Relaxed crystal structures

LaPtO3 (P21/c), relaxed in r2SCAN:
{"group": "P2_1/n", "cell": {"a": 4.98, "b": 5.424, "c": 10.14, "beta": 97.36}, "sites": [["La", "4e", 0.9854, 0.0396, 0.2667], ["Pt", "2b", 0.5, 0, 0], ["Pt", "2c", 0, 0.5, 0], ["O", "4e", 0.0854, 0.4912, 0.309], ["O", "4e", 0.7355, 0.2816, 0.0794], ["O", "4e", 0.6958, 0.2745, 0.4174]]}

LaCoO3 (Imma), no spin, relaxed in r2SCAN:
{"group": "Imma", "cell": {"a": 5.347, "b": 7.567, "c": 5.442}, "sites": [["La", "4e", 0, 0.25, -0.0029], ["Co", "4b", 0, 0, 0.5], ["O", "4e", 0, 0.25, 0.4363], ["O", "8g", 0.25, 0.9647, 0.25]]}
